Relaxed structures: amorphous SiO2/HfO2 with an oxide layer of 75% Bi and 25% Ge

Each slab has the added oxide between SiO2 below and HfO2 above. Learned potentials melted, quenched and relaxed it. DFT then relaxed only its middle, for up to 12 steps.

A slab (Bi6Ge2Hf24O109Si24), relaxed in r2SCAN:
165
Lattice="10.5 0 0 0 10.5 0 0 0 30" pbc="T T F"
O 0.84 8.941 5.427
O 9.098 7.178 5.669
O 5.346 7.885 5.746
O 3.725 9.862 5.69
O 8.989 4.465 5.931
O 6.382 10.398 5.881
O 1.665 0.791 5.994
O 8.192 1.866 6.086
O 4.191 5.452 6.122
O 6.791 5.821 6.147
Si 2.143 9.735 6.131
O 2.261 3.598 6.158
Si 9.937 8.491 6.206
Si 5.168 9.394 6.314
O 8.937 9.77 6.295
Si 8.383 5.905 6.416
Si 5.375 6.476 6.544
Si 7.77 0.373 6.594
Si 1.586 2.216 6.756
Si 9.028 3.075 6.783
Si 2.922 4.879 6.95
O 0.037 2.566 6.962
O 1.899 6.135 7.189
O 2.336 8.826 7.492
O 10.449 7.977 7.66
O 5.347 9.317 7.942
O 8.534 5.994 8.041
Si 1.474 7.513 7.969
O 2.355 1.893 8.142
O 5.153 6.781 8.142
O 7.542 0.557 8.19
O 8.458 3.424 8.281
O 3.437 4.273 8.381
Si 5.214 8.133 9.057
Si 2.932 2.97 9.196
Si 8.52 4.809 9.151
O 1.647 7.291 9.551
Si 7.712 0.463 9.803
O 1.531 3.466 9.998
O 7.159 4.994 9.975
O 9.892 5.017 9.983
O 6.583 7.886 9.951
O 4.049 8.065 10.126
O 9.1 10.114 10.135
O 3.909 2.425 10.371
O 7.716 1.891 10.512
O 6.492 10.236 10.639
Si 0.293 4.011 10.893
Si 1.632 7.976 11.008
O 2.016 9.548 11.151
Si 6.687 8.768 11.32
O 0.014 8.016 11.385
O 9.656 3.057 11.545
Si 6.611 5.192 11.484
O 5.044 5.783 11.461
Si 4.313 7.242 11.531
Si 9.553 9.357 11.507
O 1.913 1.544 11.866
Si 3.405 2.231 11.925
Si 8.111 2.607 11.918
O 2.736 7.187 11.987
O 6.921 3.736 12.138
O 8.118 8.844 12.127
O 0.854 4.829 12.194
Si 1.53 0.052 12.344
O 7.414 6.304 12.309
O 5.403 8.285 12.261
O 10.416 10.352 12.466
O 3.227 3.635 12.7
O 4.322 1.26 12.852
O 8.235 1.786 13.281
Bi 9.199 6.289 13.413
Ge 1.77 4.135 13.557
O 2.348 10.268 13.722
Si 3.651 0.703 14.265
O 0.804 2.976 14.487
O 8.749 4.588 14.47
O 2.218 5.393 14.652
O 8.185 7.452 14.836
Bi 6.434 9.1 14.928
Bi 9.198 2.693 15.033
O 3.016 1.857 15.165
O 4.582 10.274 15.16
Bi 4.468 6.098 15.295
O 0.264 8.55 15.297
Ge 9.166 8.427 15.972
O 8.089 9.816 16.129
O 5.122 4.514 16.344
O 5.627 7.76 16.335
Bi 1.946 9.415 16.436
Hf 1.863 2.445 16.725
Bi 1.158 5.735 16.733
O 0.704 0.679 16.864
O 3.211 6.958 16.901
O 0.04 3.708 16.978
O 2.604 4.261 17.306
O 9.368 7.445 17.358
O 3.585 1.914 17.819
O 3.571 9.601 18.093
Hf 4.524 3.886 18.186
Hf 4.63 7.726 18.318
O 0.985 9.112 18.515
O 5.955 2.365 18.643
O 1.103 2.261 18.745
O 5.992 9.305 18.701
O 0.303 5.761 18.835
O 5.459 5.794 18.754
Hf 10.374 0.5 18.866
Hf 4.772 0.561 18.863
Hf 10.156 3.856 19.082
O 8.992 1.945 19.23
Hf 10.035 7.613 19.236
O 9 9.606 19.404
O 8.268 4.354 19.644
O 3.532 3.73 19.913
O 3.426 7.703 19.869
O 8.302 7.237 20.087
Hf 7.248 2.48 20.192
O 3.458 0.556 20.348
Hf 6.853 5.775 20.258
Hf 7.242 9.119 20.273
Hf 2.258 9.167 20.281
Hf 2.289 2.376 20.39
O 0.821 0.463 20.628
O 6.344 0.573 20.583
O 0.685 3.714 20.762
O 6.061 3.99 20.816
O 5.967 7.584 20.769
O 0.757 7.863 20.786
O 1.997 2.281 22.407
O 7.246 2.292 22.399
O 1.999 5.787 22.406
O 7.249 5.778 22.399
O 1.995 9.283 22.407
O 7.244 9.28 22.398
O 4.719 2.285 22.593
O 9.972 2.286 22.593
O 4.722 5.784 22.591
O 9.975 5.786 22.598
O 4.718 9.285 22.594
O 9.969 9.285 22.593
Hf 0.589 0.535 22.889
Hf 5.835 0.535 22.882
Hf 0.591 4.035 22.889
Hf 5.842 4.035 22.884
Hf 0.591 7.536 22.891
Hf 5.838 7.535 22.881
Hf 3.257 2.283 23.989
Hf 8.504 2.284 23.983
Hf 3.259 5.783 23.987
Hf 8.504 5.782 23.985
Hf 3.254 9.283 23.99
Hf 8.502 9.283 23.982
O 7.212 0.536 24.347
O 1.963 0.533 24.361
O 4.405 0.535 24.414
O 9.652 0.534 24.411
O 1.968 4.036 24.359
O 4.41 4.034 24.412
O 7.215 4.037 24.36
O 9.656 4.033 24.413
O 1.965 7.536 24.363
O 4.408 7.533 24.41
O 7.213 7.532 24.351
O 9.654 7.536 24.414

A slab (Bi6Ge2Hf24O109Si24), relaxed in r2SCAN:
165
Lattice="10.5 0 0 0 10.5 0 0 0 30" pbc="T T F"
O 9.739 0.756 5.452
O 1.187 9.284 5.581
O 9.006 8.667 5.779
O 8.738 3.546 5.879
O 8.251 6.157 5.863
Si 10.173 9.781 6.038
O 2.245 6.961 6.238
O 3.973 8.956 6.181
O 6.047 0.08 6.297
Si 9.345 2.083 6.362
O 5.645 2.652 6.388
O 3.972 4.904 6.388
O 6.487 8.022 6.45
Si 2.411 8.58 6.453
Si 8.047 7.609 6.577
Si 8.325 4.835 6.8
O 3.032 2.526 6.906
Si 5.438 9.182 6.856
O 0.265 2.458 7.028
Si 4.377 3.445 7.02
Si 6.451 1.424 7.1
O 8.058 1.578 7.223
Si 2.793 5.747 7.167
O 1.712 4.614 7.639
O 6.914 4.845 7.647
Si 1.647 2.975 7.661
O 10.213 9.863 7.659
O 9.506 5.06 7.913
O 2.159 9.079 7.989
O 8.411 7.379 8.185
O 3.34 6.514 8.479
O 5.422 9.258 8.499
O 5.941 1.275 8.633
O 4.755 3.789 8.58
O 0.404 7.352 8.582
Si 0.667 8.96 8.603
Si 9.608 6.411 8.811
Si 6.05 4.673 9.028
O 1.731 2.239 9.09
Si 5.395 0.018 9.475
O 5.531 6.07 9.691
O 3.932 0.434 10.012
Si 3.995 6.542 9.959
O 0.594 9.468 10.129
O 6.916 3.986 10.191
O 9.435 6.187 10.4
Si 1.238 2.417 10.593
O 0.633 3.881 10.644
O 3.947 8.042 10.613
O 6.263 10.166 10.775
O 8.709 10.2 10.978
O 0.107 1.385 11.087
O 3.304 5.599 11.104
Si 10.287 10.318 11.245
Si 3.541 0.81 11.513
O 2.512 2.043 11.536
O 7.381 1.964 11.608
Si 7.408 0.374 11.68
Si 6.724 3.446 11.707
Bi 9.973 4.866 11.992
Si 3.623 8.51 12.148
O 5.173 3.482 12.208
O 2.834 9.975 12.194
O 4.751 1.079 12.534
Si 2.786 5.819 12.656
O 0.135 9.824 12.74
O 7.617 4.291 12.752
O 2.544 7.463 12.751
Bi 6.912 7.954 12.787
O 1.345 5.23 12.973
O 4.925 8.604 13.038
O 7.316 10.331 13.193
Si 4.719 2.458 13.449
Bi 10.469 7.913 13.634
O 3.881 5.366 13.761
O 6.335 6.309 14.009
O 3.265 2.364 14.158
O 8.45 8.125 14.276
Bi 2.157 0.576 14.509
O 5.917 2.561 14.5
Hf 7.352 4.211 14.811
Si 4.945 6.009 14.841
O 8.488 2.506 14.886
O 1.157 8.807 15.112
Bi 7.415 0.833 15.223
O 4.121 7.279 15.415
O 3.744 10.167 15.383
O 6.267 8.883 15.529
O 8.899 4.986 15.626
O 5.625 4.975 15.895
Ge 4.621 8.802 16.082
O 9.127 10.1 16.238
O 9.776 7.222 16.335
Hf 7.959 8.271 16.428
Ge 0.846 7.908 16.608
O 1.843 6.562 16.819
O 7.46 6.632 17.436
Hf 9.294 5.407 17.581
O 4.562 9.208 17.806
O 0.667 9.07 17.912
O 4.237 6.65 17.998
O 7.687 4.217 18.104
O 0.685 4.354 18.054
O 7.524 9.379 18.052
O 4.457 1.328 18.201
O 4.164 4.157 18.212
Bi 2.458 0.346 18.349
Hf 9.355 10.492 18.283
Hf 2.568 5.466 18.373
Hf 5.908 5.537 18.367
O 0.225 1.439 18.535
O 7.895 1.368 18.522
Hf 6.068 0.2 18.756
O 10.051 6.693 18.975
Hf 0.741 3.077 19.647
Hf 4.263 2.805 19.704
Hf 7.59 2.998 19.735
O 2.389 6.951 19.718
Hf 4.325 7.951 19.656
O 2.453 1.823 19.814
Hf 0.635 8.071 19.797
O 5.865 6.792 19.865
O 2.454 9.482 20.004
O 5.989 1.712 20.118
O 5.952 4.208 20.081
O 2.404 4.272 20.137
O 9.701 9.575 20.051
O 9.416 3.829 20.153
O 5.591 9.533 20.185
O 0.656 3.03 21.82
O 4.181 3.031 21.823
O 7.669 3.028 21.826
O 0.671 8.281 21.818
O 4.191 8.283 21.816
O 7.681 8.28 21.821
O 0.672 0.309 22.011
O 4.176 0.31 22.009
O 7.675 0.31 22.018
O 0.673 5.556 22.018
O 4.179 5.558 22.019
O 7.675 5.559 22.024
Hf 5.927 4.445 22.312
Hf 9.421 4.444 22.309
Hf 2.424 4.45 22.303
Hf 2.425 9.7 22.296
Hf 5.927 9.695 22.299
Hf 9.423 9.695 22.302
Hf 0.668 1.782 23.403
Hf 4.173 1.781 23.404
Hf 7.671 1.782 23.411
Hf 0.677 7.034 23.404
Hf 4.182 7.036 23.404
Hf 7.679 7.035 23.41
O 2.422 0.641 23.821
O 5.918 0.635 23.827
O 9.424 0.636 23.829
O 2.416 3.08 23.77
O 5.921 3.078 23.788
O 9.415 3.079 23.787
O 2.428 5.894 23.827
O 5.926 5.89 23.835
O 9.43 5.888 23.833
O 2.432 8.334 23.767
O 5.932 8.332 23.779
O 9.428 8.331 23.781

A slab (Bi6Ge2Hf24O109Si24), relaxed in r2SCAN:
165
Lattice="10.5 0 0 0 10.5 0 0 0 29" pbc="T T F"
O 0.157 7.94 5.029
O 8.508 2.124 5.061
O 2.84 7.321 5.111
O 8 7.351 5.072
O 0.565 1.267 5.216
O 2.162 9.77 5.225
O 5.884 2.443 5.301
O 5.411 6.386 5.276
O 3.276 1.653 5.432
O 7.429 4.682 5.429
O 9.048 9.944 5.427
Si 1.643 8.293 5.608
Si 9.534 1 5.694
Si 7.337 3.072 5.735
Si 6.974 6.236 5.748
Si 9.2 8.319 5.678
Si 1.981 0.748 5.841
Si 3.934 6.487 5.97
O 3.195 5.057 6.196
Si 4.66 1.943 6.25
O 4.979 0.571 7.066
O 1.437 8.235 7.205
O 9.583 1.3 7.298
O 7.467 2.858 7.343
O 4.41 3.12 7.34
O 7.012 6.582 7.349
O 9.196 7.953 7.281
O 4.149 7.168 7.412
O 1.915 0.639 7.486
Si 3.121 4.091 7.483
O 1.792 3.168 7.615
O 7.395 0.229 7.913
Si 8.22 1.629 8.101
Si 5.835 0.018 8.319
Si 8.152 7.243 8.309
Si 1.863 1.843 8.578
O 5.354 9.026 8.691
O 3.13 4.947 8.834
Si 1.407 8.29 8.791
Si 4.302 7.812 8.873
O 8.669 6.027 9.253
O 2.921 8.52 9.328
O 0.894 6.862 9.375
O 7.697 8.393 9.355
O 3.201 1.891 9.525
O 0.465 9.405 9.507
O 5.77 0.949 9.635
O 8.474 2.142 9.586
O 0.671 1.805 9.657
O 4.627 6.63 9.992
Si 3.627 5.342 10.311
Si 8.62 5.774 10.86
Si 3.565 2.417 11.038
O 4.187 3.947 10.975
Si 0.979 6.589 10.985
Si 7.702 8.614 10.96
Si 8.378 2.7 11.095
Si 0.18 9.374 11.12
Si 6.043 0.776 11.217
O 8.012 4.294 11.173
O 2.374 5.816 11.241
Si 0.716 1.768 11.287
O 10.152 5.76 11.415
O 9.087 9.324 11.397
O 6.529 9.69 11.431
O 7.758 7.042 11.513
O 0.912 8.05 11.713
O 0.742 0.225 11.791
O 4.615 1.384 11.78
O 7.208 1.784 11.766
O 2.108 2.45 11.797
O 9.841 2.478 11.784
O 5.301 7.931 14.308
Bi 7.364 7.711 14.716
O 2.421 7.024 15.052
Ge 3.9 7.939 15.397
O 7.744 9.573 15.53
O 3.561 9.624 15.714
O 2.936 4.315 15.808
Bi 1.819 0.556 15.967
O 0.343 9.569 16.191
Bi 5.012 4.07 16.326
Ge 2.072 5.728 16.259
O 0.337 5.77 16.406
O 7.461 6.777 16.546
Bi 5.694 0.182 16.583
O 4.335 2.026 16.602
O 10.491 1.644 16.707
Bi 8.7 4.811 16.705
O 7.532 1.364 16.773
O 4.432 7.057 16.781
Hf 9.15 10.47 16.775
O 6.977 3.967 17.799
O 2.188 0.838 18.136
O 2.372 6.077 18.065
O 4.568 4.057 18.343
Bi 0.469 7.42 18.312
O 8.839 8.994 18.259
O 8.991 6.088 18.389
O 5.735 9.01 18.4
O 9.365 3.5 18.475
O 2.376 8.68 18.5
O 5.661 1.243 18.643
O 2.035 3.36 18.571
O 9.173 0.942 18.654
Hf 0.441 2.114 18.735
Hf 3.752 2.177 18.739
Hf 7.533 2.173 18.745
O 5.742 6.383 18.754
Hf 3.979 7.395 18.758
Hf 7.405 7.4 18.793
Hf 2.199 4.745 20.034
Hf 5.684 4.819 20.015
O 0.501 5.892 19.996
Hf 2.174 9.945 20.029
Hf 9.233 4.818 20.093
Hf 9.159 9.997 20.111
Hf 5.647 10.152 20.107
O 0.532 0.656 20.171
O 3.804 0.67 20.179
O 3.818 5.942 20.25
O 7.423 0.666 20.316
O 7.51 5.939 20.344
O 7.343 3.389 20.43
O 0.34 8.651 20.421
O 3.921 3.33 20.521
O 0.366 3.37 20.527
O 4.025 8.648 20.493
O 7.448 8.619 20.475
O 2.164 4.5 22.161
O 5.661 4.507 22.158
O 9.162 4.501 22.156
O 2.165 9.748 22.16
O 5.662 9.756 22.156
O 9.159 9.752 22.157
O 9.162 7.224 22.347
O 2.162 1.971 22.352
O 5.661 1.979 22.35
O 9.163 1.974 22.352
O 2.162 7.221 22.354
O 5.662 7.229 22.357
Hf 0.413 3.088 22.642
Hf 3.911 3.092 22.642
Hf 7.412 3.092 22.639
Hf 0.412 8.338 22.639
Hf 3.91 8.341 22.644
Hf 7.412 8.342 22.64
Hf 2.161 0.502 23.744
Hf 5.661 0.506 23.741
Hf 9.16 0.503 23.742
Hf 2.161 5.752 23.745
Hf 5.661 5.755 23.745
Hf 9.161 5.754 23.739
O 0.411 4.458 24.113
O 3.913 4.459 24.117
O 7.412 4.46 24.113
O 0.41 9.708 24.111
O 3.913 9.71 24.117
O 7.412 9.71 24.115
O 0.411 1.649 24.171
O 3.911 1.651 24.168
O 7.41 1.653 24.166
O 0.409 6.9 24.168
O 3.909 6.901 24.172
O 7.415 6.902 24.167

A slab (Bi6Ge2Hf24O109Si24), relaxed in r2SCAN:
165
Lattice="10.5 0 0 0 10.5 0 0 0 30" pbc="T T F"
O 2.934 7.616 5.283
O 2.021 5.082 5.437
O 2.283 10.496 5.652
O 10.009 3.853 5.802
O 4.697 5.555 5.841
Si 3.159 6.142 5.967
O 1.854 2.555 6.057
O 7.084 4.106 6.058
Si 1.091 3.98 6.235
Si 2.674 8.983 6.165
O 6.705 0.15 6.416
Si 2.622 1.268 6.635
O 4.266 1.364 6.623
Si 8.585 3.684 6.649
O 9.384 10.019 6.612
Si 6.032 5.204 6.731
O 4.204 9.258 6.743
Si 5.177 0.056 7.022
O 8.49 2.088 6.992
O 6.965 6.523 6.985
O 1.292 8.655 6.997
Si 8.154 0.487 7.143
O 9.471 7.399 7.215
Si 10.236 8.835 7.408
O 2.877 6.383 7.555
O 1.141 4.42 7.802
O 8.774 4.814 7.829
Si 8.352 6.4 7.848
O 2.164 1.002 8.195
O 5.543 4.683 8.205
Si 2.068 5.465 8.618
O 5.476 10.496 8.585
O 8.065 0.122 8.721
O 10.206 9.215 8.989
O 8.122 6.721 9.396
O 3.203 4.689 9.476
O 1.071 6.378 9.459
Si 4.826 4.749 9.621
Si 9.042 9.983 9.848
Si 2.208 1.205 9.901
Si 4.76 10.404 9.988
O 3.852 9.044 10.087
O 3.802 1.198 10.209
O 5.353 3.472 10.47
O 5.211 6.079 10.469
O 1.674 10.32 10.608
O 9.556 0.64 10.823
O 1.589 2.469 10.789
O 8.327 8.87 10.797
Si 8.443 7.264 10.87
Si 0.911 6.475 11.058
O 5.905 10.458 11.102
Si 2.616 9.111 11.157
O 9.889 6.808 11.432
O 1.85 7.727 11.485
O 1.326 5.046 11.669
O 7.4 6.611 11.908
Si 5.829 6.239 11.968
Si 5.019 3.418 12.056
Si 1.854 3.548 12.057
Si 9.264 1.205 12.331
O 9.214 2.791 12.293
O 3.447 3.571 12.255
Si 6.198 0.555 12.559
O 3.341 9.499 12.559
O 5.567 2.056 12.738
O 5.677 4.778 12.698
O 5.097 7.48 12.665
O 7.762 0.649 12.803
O 10.165 0.495 13.482
Si 4.516 8.768 13.451
O 1.294 3.382 13.601
O 5.622 9.986 13.651
Bi 9.029 4.24 13.996
O 3.929 8.33 14.852
Bi 1.697 9.118 15.016
O 3.589 2.676 15.131
O 7.26 4.985 15.07
Bi 8.952 0.357 15.286
O 8.79 2.503 15.299
Ge 2.051 3.472 15.271
O 0.654 7.456 15.59
Bi 5.624 2.849 15.711
O 10.038 4.629 15.898
O 1.014 2.392 16.198
O 2.119 4.941 16.244
O 0.262 10.373 16.234
Bi 5.312 9.381 16.756
Hf 6.997 5.653 16.864
Hf 0.395 6.106 16.924
O 2.657 9.491 16.882
O 5.278 4.494 17.027
O 6.308 7.499 17.119
O 5.744 1.341 17.193
Hf 9.756 3.083 17.248
O 8.864 6.665 17.393
Hf 1.656 0.835 17.516
O 8.717 1.381 17.579
O 7.449 9.609 17.672
O 7.979 4.054 17.849
O 3.205 1.936 18.061
Bi 3.57 4.613 18.481
O 1.516 6.732 18.545
O 0.461 2.035 18.713
O 10.404 4.542 18.668
O 4.438 9.715 18.716
Ge 8.076 0.342 18.79
Hf 7.957 7.951 18.789
O 4.179 6.648 18.941
Hf 4.829 1.337 19.028
Hf 2.706 8.384 19.027
O 1.571 10.072 19.069
O 6.869 6.162 19.236
O 9.193 9.648 19.526
Hf 8.487 4.959 19.588
O 6.788 0.83 19.843
O 4.99 3.295 19.768
O 9.302 6.828 19.95
O 6.62 8.625 20.33
Hf 0.682 2.959 20.541
Hf 0.697 6.278 20.508
O 1.055 8.207 20.544
O 2.098 4.626 20.596
Hf 5.418 6.958 20.573
Hf 0.451 10.201 20.744
O 3.565 8.118 20.834
O 4.494 0.981 21.04
O 1.816 1.317 20.961
O 7.521 4.017 21.049
O 9.693 1.397 21.07
O 9.959 4.608 21.144
Hf 5.752 3.26 21.699
O 4.835 5.318 21.763
Hf 5.823 10.114 21.76
O 7.301 6.54 22.139
O 6.674 1.592 22.37
O 5.296 7.981 22.412
O 1.768 9.789 22.41
O 1.404 3.145 22.535
O 9.779 9.764 22.534
O 1.622 6.405 22.55
Hf 2.98 1.153 22.672
Hf 8.586 1.01 22.824
O 4.028 2.971 22.825
Hf 2.922 4.766 22.85
Hf 8.619 4.833 22.79
O 9.665 6.623 22.788
Hf 3.211 8.189 22.859
O 9.274 2.928 23.029
O 4.207 10.113 23.097
Hf 8.281 8.132 23.195
O 7.278 9.926 23.193
O 6.71 4.345 23.57
Hf 5.836 6.209 23.648
O 3.841 6.356 23.91
Hf 0.587 9.862 24.123
Hf 0.411 2.977 24.23
Hf 0.525 6.515 24.249
O 1.799 1.194 24.335
O 9.795 1.012 24.517
O 1.88 8.241 24.489
O 1.791 4.62 24.558
O 9.815 4.803 24.57
O 7.112 7.336 24.6
O 9.853 8.273 24.674

A slab (Bi6Ge2Hf24O109Si24), relaxed in r2SCAN:
165
Lattice="10.5 0 0 0 10.5 0 0 0 30" pbc="T T F"
O 0.076 7.246 5.362
O 2.615 6.814 5.538
O 3.907 4.44 5.942
O 7.717 6.801 5.891
O 5.443 2.107 6.028
O 1.752 9.341 6.004
O 6.523 4.466 6.079
Si 1.427 7.761 6.113
O 3.986 0.092 6.188
O 5.176 6.732 6.18
Si 9.23 7.217 6.291
Si 3.738 6.014 6.37
O 6.92 10.473 6.374
Si 5.208 3.607 6.505
O 9.103 8.836 6.477
Si 6.545 5.991 6.647
Si 5.449 0.635 6.708
Si 2.524 10.424 6.935
Si 8.323 10.082 7.144
O 1.488 1.186 7.161
O 9.348 0.839 7.347
O 9.539 5.99 7.335
O 10.342 3.313 7.375
O 1.266 7.563 7.73
Si 0.108 1.765 7.856
O 3.376 6.123 7.955
O 5.057 3.62 8.122
Si 10.142 4.735 8.156
O 5.37 0.556 8.327
O 6.45 5.825 8.298
O 2.964 9.984 8.454
O 7.96 9.428 8.571
Si 2.001 6.512 8.726
O 1.083 5.178 8.766
Si 5.653 4.68 9.185
Si 4.172 0.146 9.333
O 0.198 1.737 9.467
O 9.262 4.649 9.531
O 6.72 3.863 10.109
Si 7.981 8.992 10.069
O 3.664 1.404 10.192
O 4.429 4.913 10.231
O 9.302 8.085 10.186
O 2.296 7.022 10.259
O 4.652 9.567 10.388
O 6.749 8.067 10.494
O 7.912 10.359 10.926
Si 0.285 2.114 11.034
Si 9.717 4.795 11.094
O 0.404 3.703 11.299
Si 5.498 8.607 11.365
O 10.315 6.214 11.614
O 4.607 7.292 11.569
Si 9.91 7.791 11.644
O 1.542 1.374 11.715
Si 3.172 1.495 11.734
Si 7.005 3.678 11.69
Si 3.039 6.963 11.737
Si 4.23 4.438 11.777
O 0.462 8.991 11.835
O 9.542 1.604 11.886
O 8.417 4.407 12.004
Si 8.127 0.89 12.124
O 7.026 2.09 12.098
O 3.621 2.987 12.14
O 3.116 5.447 12.36
O 5.728 4.368 12.469
O 8.72 7.987 12.745
O 5.937 9.296 12.735
O 3.53 0.382 12.826
O 2.543 7.875 12.974
Bi 1.619 9.684 13.402
O 8.278 0.084 13.532
Si 8.556 9.027 13.97
O 10.019 9.043 14.723
Bi 5.159 9.133 14.739
Bi 4.999 2.479 14.901
O 7.326 8.572 14.939
O 7.004 2.65 15.029
O 5.445 0.506 15.624
O 0.579 6.672 15.877
O 8.067 6.036 16.026
Bi 9.924 4.853 16.131
Ge 0.052 8.252 16.311
Bi 7.75 1.298 16.43
Bi 3.33 5.33 16.627
O 4.812 3.691 16.672
Ge 7.424 7.494 16.661
O 5.715 8.079 16.753
O 1.464 9.1 16.811
O 8.897 2.977 16.919
O 1.743 4.057 16.91
O 8.894 8.588 16.979
O 6.867 2.006 18.339
O 10.086 4.935 18.389
O 7.292 7.274 18.502
O 3.464 7.419 18.479
O 3.498 2.23 18.644
O 0.073 7.529 18.632
O 6.981 4.559 18.743
O 3.618 4.816 18.657
O 7.041 9.813 18.698
O 3.617 9.931 18.651
O 0.089 2.376 18.809
Hf 5.226 8.649 18.813
O 10.459 10.032 18.817
Hf 1.823 3.33 18.928
Hf 5.264 3.368 18.878
Hf 8.716 3.378 18.909
Hf 1.802 8.742 18.883
Hf 8.863 8.692 19.129
Hf 0.012 6.082 20.113
Hf 6.968 0.721 20.172
Hf 3.545 0.801 20.179
Hf 0.04 0.901 20.237
Hf 7.067 5.979 20.167
Hf 3.529 6.161 20.197
O 5.334 7.201 20.235
O 8.648 1.911 20.31
O 5.321 1.951 20.366
O 1.792 7.216 20.387
O 1.84 1.929 20.493
O 1.7 4.677 20.472
O 8.798 7.193 20.503
O 5.226 4.66 20.603
O 8.811 4.661 20.62
O 1.828 9.926 20.598
O 5.272 9.888 20.61
O 8.725 9.952 20.708
O 0.024 0.561 22.305
O 3.514 0.56 22.305
O 7.02 0.556 22.302
O 0.027 5.808 22.286
O 3.51 5.809 22.287
O 7.02 5.802 22.284
O 0.022 3.279 22.498
O 3.522 3.279 22.498
O 7.022 3.274 22.488
O 0.025 8.533 22.488
O 3.52 8.533 22.488
O 7.022 8.529 22.481
Hf 1.772 4.396 22.776
Hf 5.273 4.39 22.772
Hf 8.772 4.39 22.771
Hf 5.272 9.646 22.78
Hf 8.774 9.646 22.781
Hf 1.772 9.652 22.785
Hf 0.022 1.809 23.892
Hf 3.522 1.81 23.891
Hf 7.022 1.807 23.888
Hf 0.024 7.056 23.872
Hf 3.52 7.058 23.873
Hf 7.022 7.055 23.867
O 5.27 5.762 24.238
O 8.773 5.759 24.239
O 1.771 0.514 24.267
O 5.272 0.511 24.258
O 8.772 0.509 24.26
O 1.772 2.958 24.311
O 5.275 2.956 24.31
O 8.768 2.954 24.309
O 1.77 5.763 24.251
O 1.772 8.206 24.304
O 5.274 8.202 24.299
O 8.771 8.199 24.297
